Relaxed structures: P-4m2 AlInP2(100) [zincblende (110)] on F-43m BeS(110)

3 cells of AlInP2(100) on 4 of BeS(110), with [011] along [1-10]; the film is strained by −0.7% and −1.2% in the plane and +0.8% along its normal. The learned potential PET-MAD placed the film on the substrate, for up to three pairs of terminations. DFT then relaxed up to 6 Å on each side of the interface, with the rest of the substrate held and the rest of the film rigid, and the same atoms of each slab alone.

The interface (15 Al, 44 Be, 15 In, 30 P and 44 S atoms), relaxed in r2SCAN+rVV10:
148
Lattice="6.8798 0 0 0 9.7294 0 0 0 51.2" pbc="T T F"
S 1.717 3.59 6.856
S 5.157 3.59 6.856
S 1.717 8.455 6.856
S 5.157 8.455 6.856
Be 3.438 4.526 7.348
Be 6.877 4.526 7.348
Be 3.438 9.39 7.348
Be 6.877 9.39 7.348
Be 1.722 2.434 8.606
Be 5.162 2.434 8.606
Be 1.722 7.299 8.606
Be 5.162 7.299 8.606
S 0.002 1.22 8.664
S 3.441 1.22 8.664
S 0.002 6.085 8.664
S 3.441 6.085 8.664
S 1.72 3.641 10.362
S 5.16 3.641 10.362
Be 0.001 4.861 10.393
Be 3.441 4.861 10.393
S 1.72 8.506 10.362
S 5.16 8.506 10.362
Be 0.001 9.726 10.393
Be 3.441 9.726 10.393
S 0 1.216 12.086
S 3.44 1.216 12.086
Be 1.72 2.432 12.086
Be 5.16 2.432 12.086
S 0 6.081 12.086
S 3.44 6.081 12.086
Be 1.72 7.297 12.086
Be 5.16 7.297 12.086
Be 0 0 13.806
Be 3.44 0 13.806
S 1.72 3.649 13.806
S 5.16 3.649 13.806
Be 0 4.865 13.806
Be 3.44 4.865 13.806
S 1.72 8.513 13.806
S 5.16 8.513 13.806
S 0 1.216 15.526
S 3.44 1.216 15.526
Be 1.72 2.432 15.526
Be 5.16 2.432 15.526
S 0 6.081 15.526
S 3.44 6.081 15.526
Be 1.72 7.297 15.526
Be 5.16 7.297 15.526
Be 0 0 17.245
Be 3.44 0 17.245
S 1.72 3.649 17.245
S 5.16 3.649 17.245
Be 0 4.865 17.245
Be 3.44 4.865 17.245
S 1.72 8.513 17.245
S 5.16 8.513 17.245
S 0 1.216 18.965
S 3.44 1.216 18.965
Be 1.72 2.432 18.965
Be 5.16 2.432 18.965
S 0 6.081 18.965
S 3.44 6.081 18.965
Be 1.72 7.297 18.965
Be 5.16 7.297 18.965
Be 6.874 0.006 20.636
S 5.159 8.519 20.626
Be 3.437 0.016 20.715
S 1.743 3.623 20.707
S 5.152 3.655 20.702
Be 0.025 4.834 20.686
Be 3.432 4.869 20.679
S 1.711 8.522 20.707
Be 5.215 7.177 22.234
S 6.864 1.316 22.33
Be 1.763 2.396 22.445
S 0.039 6.009 22.405
S 3.433 6.099 22.365
S 3.464 1.204 22.493
Be 5.103 2.493 22.467
Be 1.714 7.308 22.463
Be 0.055 9.447 23.478
S 5.277 8.379 23.841
S 1.654 3.699 24.148
S 5.08 3.695 24.235
Be 3.391 5.051 24.16
S 1.706 8.603 24.21
Be 3.605 9.584 24.184
Be 6.77 4.983 24.279
P 0.101 6.219 26.04
Al 6.51 8.511 26.04
P 4.511 0.25 26.107
Al 4.428 2.553 26.223
P 2.209 3.359 26.227
Al 2.473 5.811 26.188
P 0.784 9.448 27.999
In 0.835 2.223 28.056
In 5.71 5.67 28.121
In 3.266 8.991 28.101
P 5.424 3.194 28.223
P 3.33 6.478 28.261
P 2.165 3.232 30.031
P 4.525 0.042 30.142
Al 2.176 5.631 30.131
Al 6.725 8.866 30.121
Al 4.375 2.388 30.175
P 6.873 6.518 30.17
P 5.463 3.119 32.147
P 3.17 6.362 32.147
P 0.877 9.605 32.147
In 0.995 2.395 32.15
In 5.582 5.638 32.15
In 3.288 8.881 32.15
P 4.528 0.034 34.166
Al 4.431 2.397 34.163
P 2.234 3.278 34.166
Al 2.138 5.64 34.163
P 6.821 6.521 34.166
Al 6.724 8.883 34.163
In 0.995 2.395 36.183
P 5.463 3.119 36.18
In 5.582 5.638 36.183
P 3.17 6.362 36.18
In 3.288 8.881 36.183
P 0.877 9.605 36.18
P 4.528 0.034 38.199
Al 4.431 2.397 38.197
P 2.234 3.278 38.199
Al 2.138 5.64 38.197
P 6.821 6.521 38.199
Al 6.724 8.883 38.197
In 0.978 2.386 40.181
P 5.439 3.107 40.228
In 5.565 5.629 40.181
P 3.146 6.35 40.228
In 3.272 8.872 40.181
P 0.852 9.593 40.228
P 4.51 0.015 42.23
P 2.217 3.258 42.23
P 6.803 6.501 42.23
Al 4.416 2.38 42.284
Al 2.123 5.623 42.284
Al 6.709 8.867 42.284
In 0.65 2.152 43.815
In 5.237 5.395 43.815
In 2.943 8.638 43.815
P 5.292 3 44.397
P 2.998 6.243 44.397
P 0.705 9.487 44.397

The strained slab of P-4m2 AlInP2(100) [zincblende (110)] alone (15 Al, 15 In and 30 P atoms), relaxed in r2SCAN+rVV10:
60
Lattice="6.8798 0 0 0 9.7294 0 0 0 32" pbc="T T F"
P 2.148 3.207 6.725
P 6.734 6.45 6.725
P 4.441 9.692 6.726
Al 4.133 2.179 7.407
Al 1.84 5.423 7.406
Al 6.427 8.666 7.407
In 1.02 2.405 8.878
In 5.606 5.647 8.877
In 3.313 8.89 8.878
P 5.49 3.134 9.051
P 3.197 6.377 9.05
P 0.905 9.621 9.051
P 4.512 0.014 10.982
Al 4.424 2.385 11.04
P 2.22 3.257 10.981
Al 2.13 5.628 11.039
P 6.805 6.501 10.981
Al 6.718 8.872 11.039
In 1.001 2.401 13.029
P 5.469 3.125 13.026
In 5.588 5.644 13.029
P 3.176 6.369 13.026
In 3.294 8.888 13.029
P 0.883 9.612 13.026
P 4.534 0.041 15.045
Al 4.437 2.403 15.042
P 2.24 3.284 15.045
Al 2.144 5.647 15.042
P 6.827 6.527 15.045
Al 6.73 8.89 15.042
In 1.001 2.401 17.062
P 5.469 3.125 17.059
In 5.588 5.644 17.062
P 3.176 6.369 17.059
In 3.294 8.888 17.062
P 0.883 9.612 17.059
P 4.534 0.041 19.078
Al 4.437 2.403 19.075
P 2.24 3.284 19.078
Al 2.144 5.647 19.075
P 6.827 6.527 19.078
Al 6.73 8.89 19.075
In 0.984 2.392 21.059
P 5.445 3.113 21.106
In 5.571 5.635 21.059
P 3.151 6.356 21.106
In 3.277 8.879 21.059
P 0.858 9.6 21.106
P 4.516 0.021 23.108
P 2.223 3.264 23.108
P 6.809 6.508 23.108
Al 4.422 2.386 23.163
Al 2.129 5.63 23.163
Al 6.715 8.873 23.163
In 0.656 2.158 24.694
In 5.243 5.401 24.694
In 2.949 8.645 24.694
P 5.298 3.007 25.275
P 3.004 6.25 25.275
P 0.711 9.493 25.275

The interface (15 Al, 44 Be, 15 In, 30 P and 44 S atoms), relaxed in r2SCAN+rVV10:
148
Lattice="6.8798 0 0 0 9.7294 0 0 0 51.2" pbc="T T F"
S 1.717 3.59 6.74
S 5.157 3.59 6.74
S 1.717 8.455 6.74
S 5.157 8.455 6.74
Be 3.438 4.526 7.231
Be 6.877 4.526 7.231
Be 3.438 9.39 7.231
Be 6.877 9.39 7.231
S 0.002 1.22 8.547
S 3.441 1.22 8.547
Be 1.722 2.434 8.49
Be 5.162 2.434 8.49
S 0.002 6.085 8.547
S 3.441 6.085 8.547
Be 1.722 7.299 8.49
Be 5.162 7.299 8.49
S 1.72 3.641 10.245
S 5.16 3.641 10.245
S 1.72 8.506 10.245
S 5.16 8.506 10.245
Be 0.001 4.861 10.276
Be 3.441 4.861 10.276
Be 0.001 9.726 10.276
Be 3.441 9.726 10.276
S 0 1.216 11.969
S 3.44 1.216 11.969
Be 1.72 2.432 11.969
Be 5.16 2.432 11.969
S 0 6.081 11.969
S 3.44 6.081 11.969
Be 1.72 7.297 11.969
Be 5.16 7.297 11.969
Be 0 0 13.689
Be 3.44 0 13.689
S 1.72 3.649 13.689
S 5.16 3.649 13.689
Be 0 4.865 13.689
Be 3.44 4.865 13.689
S 1.72 8.513 13.689
S 5.16 8.513 13.689
S 0 1.216 15.409
S 3.44 1.216 15.409
Be 1.72 2.432 15.409
Be 5.16 2.432 15.409
S 0 6.081 15.409
S 3.44 6.081 15.409
Be 1.72 7.297 15.409
Be 5.16 7.297 15.409
Be 0 0 17.129
Be 3.44 0 17.129
S 1.72 3.649 17.129
S 5.16 3.649 17.129
Be 0 4.865 17.129
Be 3.44 4.865 17.129
S 1.72 8.513 17.129
S 5.16 8.513 17.129
S 0 1.216 18.849
S 3.44 1.216 18.849
Be 1.72 2.432 18.849
Be 5.16 2.432 18.849
S 0 6.081 18.849
S 3.44 6.081 18.849
Be 1.72 7.297 18.849
Be 5.16 7.297 18.849
Be 3.435 0.007 20.523
Be 6.867 4.854 20.542
S 1.718 8.524 20.505
Be 6.877 0.023 20.609
S 5.174 3.617 20.611
S 1.715 3.651 20.571
Be 3.461 4.841 20.587
S 5.153 8.528 20.575
Be 1.756 7.2 22.126
S 3.427 1.298 22.238
S 6.859 6.089 22.206
Be 1.675 2.487 22.325
S 3.474 6.028 22.316
Be 5.154 7.311 22.311
S 0.021 1.215 22.408
Be 5.193 2.39 22.364
Be 3.477 9.413 23.39
S 1.802 8.39 23.733
Be 6.826 4.969 23.925
S 1.659 3.739 24.031
S 5.163 8.556 24.038
S 5.068 3.68 24.144
Be 0.132 9.543 24.093
Be 3.323 5.023 24.223
In 6.162 6.084 25.958
P 3.522 6.12 26.134
P 0.872 0.111 26.173
In 1.063 2.562 26.229
In 3.069 8.546 26.244
P 5.598 3.43 26.264
P 4.532 0.024 28.006
Al 4.43 2.377 28.07
Al 2.378 5.718 28.144
P 2.32 3.372 28.201
P 0.216 6.719 28.201
Al 6.787 9.055 28.18
P 5.528 3.197 30.06
In 5.744 5.731 30.089
In 3.389 8.972 30.133
In 1.055 2.482 30.183
P 3.341 6.459 30.174
P 0.978 9.722 30.174
P 4.637 0.119 32.153
Al 4.54 2.482 32.151
P 2.344 3.362 32.153
Al 2.247 5.725 32.151
P 0.051 6.606 32.153
Al 6.834 8.968 32.151
In 1.105 2.48 34.17
P 5.573 3.204 34.167
In 5.691 5.723 34.17
P 3.28 6.447 34.167
In 3.398 8.966 34.17
P 0.986 9.69 34.167
P 4.637 0.119 36.186
Al 4.54 2.482 36.184
P 2.344 3.362 36.186
Al 2.247 5.725 36.184
P 0.051 6.606 36.186
Al 6.834 8.968 36.184
In 1.105 2.48 38.203
P 5.573 3.204 38.2
In 5.691 5.723 38.203
P 3.28 6.447 38.2
In 3.398 8.966 38.203
P 0.986 9.69 38.2
P 4.618 0.094 40.249
Al 4.53 2.464 40.187
P 2.325 3.337 40.249
Al 2.237 5.707 40.187
P 0.032 6.58 40.249
Al 6.824 8.95 40.187
P 5.596 3.216 42.176
P 3.303 6.459 42.176
P 1.009 9.702 42.176
In 1.122 2.486 42.353
In 5.708 5.729 42.353
In 3.415 8.972 42.353
Al 4.24 2.258 43.818
Al 1.946 5.501 43.818
Al 6.533 8.744 43.818
P 4.551 0.046 44.504
P 2.258 3.289 44.504
P 6.845 6.532 44.504

The strained slab of P-4m2 AlInP2(100) [zincblende (110)] alone (15 Al, 15 In and 30 P atoms), relaxed in r2SCAN+rVV10:
60
Lattice="6.8798 0 0 0 9.7294 0 0 0 32" pbc="T T F"
P 5.404 3.1 6.721
P 3.111 6.342 6.721
P 0.818 9.586 6.721
In 0.775 2.259 7.285
In 5.361 5.502 7.286
In 3.069 8.744 7.285
Al 4.542 2.487 8.832
Al 2.249 5.73 8.832
Al 6.835 8.973 8.832
P 4.628 0.115 8.887
P 2.335 3.358 8.887
P 0.042 6.602 8.887
In 1.092 2.481 10.928
P 5.55 3.203 10.895
In 5.678 5.724 10.928
P 3.257 6.445 10.895
In 3.385 8.966 10.928
P 0.964 9.689 10.895
P 4.635 0.124 12.925
Al 4.539 2.487 12.923
P 2.342 3.367 12.925
Al 2.245 5.73 12.923
P 0.049 6.61 12.925
Al 6.832 8.973 12.923
In 1.103 2.485 14.943
P 5.571 3.209 14.94
In 5.689 5.728 14.943
P 3.278 6.452 14.94
In 3.396 8.971 14.943
P 0.985 9.695 14.94
P 4.635 0.124 16.959
Al 4.539 2.487 16.956
P 2.342 3.367 16.959
Al 2.245 5.73 16.956
P 0.049 6.61 16.959
Al 6.832 8.973 16.956
In 1.103 2.485 18.976
P 5.571 3.209 18.973
In 5.689 5.728 18.976
P 3.278 6.452 18.973
In 3.396 8.971 18.976
P 0.985 9.695 18.973
P 4.616 0.098 21.022
Al 4.529 2.469 20.96
P 2.323 3.342 21.022
Al 2.235 5.712 20.96
P 0.03 6.585 21.022
Al 6.822 8.955 20.96
P 5.594 3.221 22.949
P 3.301 6.464 22.949
P 1.008 9.707 22.949
In 1.12 2.49 23.125
In 5.707 5.734 23.125
In 3.413 8.977 23.125
Al 4.238 2.263 24.59
Al 1.945 5.506 24.59
Al 6.531 8.749 24.59
P 4.55 0.051 25.276
P 2.256 3.294 25.276
P 6.843 6.537 25.276
